Relaxed structures: amorphous Al85Si9Hf6 oxide

A learned potential made each cell by melting and quenching, and DFT then relaxed it at 0 K.

A cell of the glass, with its volume free (Al34Hf2O63Si4), relaxed in r2SCAN+rVV10:
103
Lattice="10.4441 0 0 0 10.4441 0 0 0 10.4441" pbc="T T T"
O 4.708 2.811 0.223
Al 0.411 4.036 0.301
O 2.023 3.182 0.386
Al 5.102 1.047 0.845
O 4.068 5.575 0.841
O 0.987 5.872 0.847
O 0.77 9.813 0.897
O 6.742 0.037 1.043
O 7.705 2.493 0.968
O 8.572 8.789 1.059
O 3.137 0.868 1.27
O 6.454 7.18 1.422
Al 4.708 4.077 1.533
Al 4.561 7.47 1.626
Si 2.419 2.283 1.732
O 9.923 3.806 1.771
O 2.789 8.194 2.003
Al 8.073 3.898 2.099
O 6.268 4.352 2.177
Al 1.486 6.954 2.159
Al 9.902 9.435 2.161
Al 2.191 9.971 2.19
Al 7.116 8.912 2.272
Al 7.467 1.274 2.422
O 5.665 1.587 2.533
O 8.26 5.581 2.489
O 10.359 7.69 2.511
O 1.124 1.951 2.552
O 3.556 3.092 2.612
O 5.299 8.976 2.606
Al 6.536 5.979 3.012
O 8.393 10.269 2.972
O 4.753 6.411 3.125
O 8.373 2.608 3.326
Al 10.245 2.888 3.31
Al 9.077 6.837 3.258
O 0.787 9.871 3.362
O 3.315 0.219 3.673
O 7.559 7.678 3.74
Al 4.46 1.73 3.806
O 1.955 6.371 3.804
Al 4.597 9.515 4.098
Al 3.605 6.628 4.376
O 0.655 4.072 4.498
O 6.634 5.289 4.732
O 5.586 0.323 4.836
O 10.287 1.804 4.78
O 9.603 6.293 4.814
Al 0.784 5.755 5.028
O 4.513 2.894 5.146
O 4.095 8.178 5.124
Hf 0.914 10.39 5.277
Al 5.363 4.426 5.555
O 3.963 5.567 5.722
Al 0.973 2.92 5.839
O 2.115 1.436 5.884
Hf 7.842 6.755 5.924
Al 8.986 1.786 5.99
O 7.275 1.952 6.075
O 1.558 8.813 6.148
Si 6.223 0.733 6.321
O 9.664 0.198 6.462
Al 3.5 2.326 6.639
O 2.344 3.722 6.639
O 1.364 6.198 6.641
O 6.145 7.073 6.837
Al 4.609 7.799 6.79
O 9.908 3.055 6.9
O 8.973 7.971 6.875
O 7.047 9.976 6.986
O 4.833 1.17 7.101
Al 2.836 5.309 7.177
O 5.663 4.167 7.261
O 8.17 5.254 7.397
Al 8.696 9.552 7.457
Al 1.726 7.844 7.57
O 4.533 9.218 7.767
O 3.383 6.978 7.872
Si 6.775 4.806 8.193
Al 9.432 4.069 8.256
Al 3.622 0.261 8.373
O 3.035 1.963 8.409
O 2.079 9.822 8.59
O 3.424 4.747 8.818
O 7.623 3.62 8.988
O 0.315 4.888 9.085
O 0.819 7.734 9.103
O 9.451 9.699 9.097
O 7.71 0.982 9.288
O 6.11 5.827 9.316
Al 5.282 9.026 9.335
O 6.954 8.569 9.463
Al 3.343 3.174 9.569
Al 4.231 6.146 9.597
Al 0.698 9.483 9.597
O 9.752 2.796 9.723
O 4.723 0.16 9.811
Si 8.19 2.352 9.885
Al 0.002 6.436 9.889
O 8.758 6.26 10.065
Al 7.967 9.876 10.181
Al 7.255 7 10.292
O 4.438 7.805 10.257

A cell of the glass, with its volume free (Al34Hf2O63Si4), relaxed in r2SCAN+rVV10:
103
Lattice="10.3863 0 0 0 10.3863 0 0 0 10.3863" pbc="T T T"
O 6.004 7.433 0.136
Al 7.649 3.828 0.151
Al 2.765 4.499 0.232
Al 3.77 10.191 0.349
O 9.375 3.595 0.374
O 1.269 7.88 0.427
Al 6.625 9.029 0.438
O 3.333 6.211 0.638
O 10.016 9.673 0.82
O 5.514 10.273 0.861
O 8.439 6.685 1.08
O 0.624 1.832 1.208
Si 1.947 6.845 1.37
Al 1.132 0.095 1.515
O 2.617 3.474 1.624
O 1.054 5.56 1.592
Al 9.053 8.405 1.607
O 5.381 2.45 1.652
O 7.017 4.477 1.758
O 2.992 9.947 1.903
Al 6.336 0.953 2.014
O 7.435 9.13 2.052
Hf 0.344 3.759 2.195
O 7.834 1.76 2.252
Si 7.935 5.751 2.38
O 2.299 7.447 2.866
Al 5.927 3.542 2.996
O 9.202 4.93 2.957
Al 3.32 3.739 3.209
O 4.745 4.877 3.219
O 9.521 7.912 3.223
O 6.879 6.61 3.294
Al 3.29 8.987 3.336
O 0.921 10.313 3.285
O 4.899 8.151 3.475
O 5.92 0.236 3.573
Al 6.524 8.882 3.579
Al 8.349 2.145 3.839
O 10.09 2.587 3.768
O 1.831 4.401 3.84
O 4.308 2.541 3.963
Al 1.965 6.114 4.14
Al 5.182 6.402 4.084
Al 0.216 1.002 4.379
O 6.947 3.061 4.487
Al 4.76 1.026 4.634
Si 9.67 7.429 4.726
O 3.435 10.217 4.681
O 3.484 6.52 4.848
O 8.874 0.753 4.856
O 0.658 6.646 5.08
O 7.226 8.907 5.264
O 8.574 6.475 5.399
O 9.85 8.711 5.823
O 1.12 1.163 5.92
O 5.67 6.423 5.859
Al 8.527 9.897 6.022
Al 2.356 10.23 6.076
O 5.407 1.231 6.236
O 2.091 8.522 6.186
Al 6.66 3.034 6.35
Al 6.582 7.782 6.498
Al 9.212 5.297 6.574
O 7.683 4.512 6.808
Hf 3.644 7.083 6.762
O 0.193 4.107 6.88
O 5.065 8.69 6.931
O 2.747 5.192 7.006
Al 1.016 2.593 7.1
Al 0.612 7.955 7.096
O 5.37 3.905 7.22
O 7.735 2.009 7.257
Al 4.976 10.384 7.448
O 3.17 0.114 7.624
O 2.726 2.633 7.624
O 10.161 6.432 7.627
O 8.415 10.066 7.749
Al 6.397 5.369 7.757
Al 3.762 4.036 7.884
O 7.265 7.048 7.928
Al 1.233 5.426 7.983
O 2.084 7.215 8.25
O 4.754 6.215 8.367
Si 7.528 1.078 8.532
O 0.41 9.098 8.453
O 6.165 0.181 8.723
O 0.674 1.808 8.681
Al 2.444 1.273 8.85
O 1.549 4.54 9.422
Al 1.901 8.663 9.394
Al 9.408 9.692 9.363
O 7.206 5.139 9.458
O 8.746 0.987 9.696
O 6.767 2.479 9.735
O 4.185 3.956 9.685
Al 7.564 6.859 9.733
O 3.732 8.659 9.768
O 3.916 1.368 9.856
Al 4.445 7.052 9.876
O 8.139 8.6 9.98
Al 10.08 2.109 10.133
O 1.965 10.376 10.101
Al 5.085 2.564 10.29

A cell of the glass, with its volume free (Al34Hf2O63Si4), relaxed in r2SCAN+rVV10:
103
Lattice="10.3867 0 0 0 10.3867 0 0 0 10.3867" pbc="T T T"
O 6.674 9.054 0.014
Al 0.945 0.102 0.054
O 2.501 0.966 0.245
Al 8.255 5.632 0.289
O 2.107 6.537 0.308
O 9.794 6.602 0.373
Al 8.144 10.093 0.405
Al 8.383 2.478 0.517
O 9.749 0.748 0.623
O 1.048 8.776 0.626
Al 2.319 4.85 0.831
O 6.616 5.553 1.049
Al 4.922 5.889 1.028
Al 2.757 8.089 1.009
Al 5.242 9.126 1.024
O 4.879 0.488 1.286
Al 10.142 7.874 1.543
O 7.108 3.026 1.582
O 4.335 7.368 1.733
O 0.99 4.533 1.831
O 3.771 4.747 1.817
O 8.672 8.716 1.772
Al 3.082 0.648 1.937
O 7.738 0.52 2.124
O 9.562 2.703 2.095
O 8.745 5.089 2.207
Al 9.791 1.011 2.411
O 1.223 0.596 2.467
O 3.059 9.272 2.477
Hf 5.956 1.687 2.554
Si 10.038 4.182 2.592
Al 6.962 4.638 2.573
O 5.878 8.91 2.727
O 3.765 1.968 2.876
Al 7.55 9.28 3.004
O 0.555 7.927 3.122
Al 3.903 3.663 3.239
O 5.634 3.621 3.301
O 6.567 6.123 3.548
Al 4.298 8.258 3.507
Al 0.876 9.689 3.637
O 9.671 0.113 3.919
O 10.345 4.226 4.183
O 3.05 7.009 4.179
O 6.471 0.935 4.369
Al 1.301 7.339 4.676
O 7.925 8.904 4.707
O 3.099 3.935 4.751
O 4.571 9.307 4.992
Si 6.379 5.754 5.091
O 1.554 9.09 5.126
O 8.919 2.329 5.328
O 7.085 4.321 5.325
Si 10.092 3.396 5.543
Al 3.226 5.583 5.453
Hf 8.266 0.502 5.639
O 4.893 5.902 5.648
O 9.831 7.142 5.595
Al 5.2 0.697 5.654
O 3.305 0.893 5.747
Si 8.359 7.799 5.825
O 1.599 6.082 5.924
Al 3.067 9.527 5.913
O 1.053 2.608 6.099
O 7.232 6.722 6.095
Al 3.141 2.677 6.204
O 5.012 2.469 6.271
Al 6.354 3.524 6.643
O 9.609 4.491 6.736
O 9.901 0.267 6.808
O 6.627 0.488 6.882
Al 0.218 6.125 6.999
O 8.37 8.658 7.208
O 3.084 4.245 7.323
O 3.123 8.746 7.418
Al 0.804 1.311 7.555
O 7.508 2.745 7.746
O 5.752 4.713 7.782
O 2.483 1.949 8.001
Al 9.969 9.263 8.04
O 0.288 7.604 8.1
O 5.791 7.957 8.202
Al 8.996 3.566 8.25
Al 1.654 3.697 8.412
Al 6.323 1.435 8.543
O 0.102 2.659 8.521
Al 5.979 6.241 8.525
Al 4.375 8.971 8.543
O 0.755 5.258 8.554
O 4.831 0.291 8.664
O 0.885 10.316 8.718
Al 4.277 4.224 8.762
Al 7.452 8.316 8.899
O 4.969 2.635 9.214
O 7.623 6.512 9.184
Al 3.631 1.438 9.312
O 8.916 9.191 9.461
Al 0.723 6.717 9.569
O 4.65 5.769 9.671
O 2.701 3.858 9.839
O 7.516 1.239 9.9
O 8.671 4.004 9.95
O 3.863 8.805 10.219

A cell of the glass, with its volume free (Al34Hf2O63Si4), relaxed in r2SCAN+rVV10:
103
Lattice="10.4672 0 0 0 10.4672 0 0 0 10.4672" pbc="T T T"
O 4.652 0.72 0.05
O 5.573 5.094 0.067
O 1.725 10.444 0.211
O 3.729 8.681 0.355
O 10.301 4.174 0.599
Al 6.304 0.499 0.668
O 9.668 9.224 0.752
Al 3.905 4.792 0.856
Al 0.281 7.901 0.983
O 3.184 3.196 1.067
O 3.175 6.431 1.08
Al 1.333 3.209 1.175
O 6.105 2.115 1.427
Si 6.348 5.406 1.493
Al 4.277 1.85 1.653
O 7.735 4.579 1.683
Si 3.168 7.933 1.708
O 6.522 6.97 1.821
Al 1.662 0.16 2
O 9.878 6.711 2.032
O 1.658 8.493 1.982
O 0.825 1.785 2.149
Al 9.907 4.914 2.082
O 6.604 9.929 2.141
O 3.382 0.407 2.266
Al 7.436 2.911 2.298
O 8.603 1.617 2.357
O 5.098 4.692 2.369
O 1.281 4.507 2.572
Al 5.966 8.375 2.677
O 4.159 8.086 2.98
Al 8.045 0.193 3.302
O 4.278 2.247 3.452
Al 10.145 2.187 3.487
O 9.442 3.915 3.533
Al 9.317 7.488 3.531
O 9.002 9.19 3.472
O 1.586 0.003 3.835
O 6.897 3.142 3.952
Al 3.345 0.798 4.085
Al 5.156 3.734 4.06
Al 1.655 4.335 4.288
O 8.403 6.271 4.435
O 6.495 8.256 4.362
O 6.876 0.513 4.641
O 9.435 0.977 4.563
O 0.222 7.769 4.551
O 0.927 2.752 4.776
O 3.366 4.166 4.848
O 5.63 5.403 4.838
O 2.681 6.618 4.805
O 4.277 9.866 4.782
Al 3.471 8.26 4.868
Hf 0.083 9.754 4.961
Al 9.317 4.842 5.089
Al 6.808 6.658 5.145
Al 6.893 2.092 5.403
O 0.559 5.291 5.365
Al 5.949 9.706 5.357
Al 4.063 5.758 5.612
O 5.346 2.74 5.806
Al 1.181 6.987 5.841
O 2.977 1.305 5.875
O 2.064 8.806 5.928
O 4.619 7.452 6.041
Al 3.736 3.008 6.292
Al 1.174 2.119 6.429
O 8.397 4.335 6.438
O 8.949 9.691 6.515
O 0.735 0.363 6.589
O 7.195 7.212 6.801
O 7.811 1.934 6.971
Al 2.517 10.214 6.999
O 10.157 7.252 7.059
O 5.965 9.601 7.072
O 2.261 3.246 7.222
O 4.049 4.855 7.165
Al 9.349 0.833 7.293
Al 8.635 8.149 7.282
Al 5.631 7.96 7.412
O 2.076 6.57 7.624
O 10.357 2.304 7.693
Si 7.775 3.504 7.704
O 6.311 4.037 8.044
Al 2.335 4.758 8.039
O 3.345 9.024 8.353
O 2.476 0.758 8.461
Al 0.419 6.598 8.481
O 0.592 4.883 8.582
Al 5.144 5.087 8.708
O 5.082 6.907 8.698
O 9.844 0.167 8.98
O 8.627 8.26 9.019
O 8.532 3.498 9.104
Al 10.234 3.518 9.322
Al 0.974 0.933 9.37
Hf 3.176 7.284 9.362
O 3.358 5.056 9.498
Al 3.34 10.254 9.803
O 1.027 7.36 9.937
Si 8.856 9.617 9.885
O 1.063 2.513 9.996
O 7.511 10.456 10.049
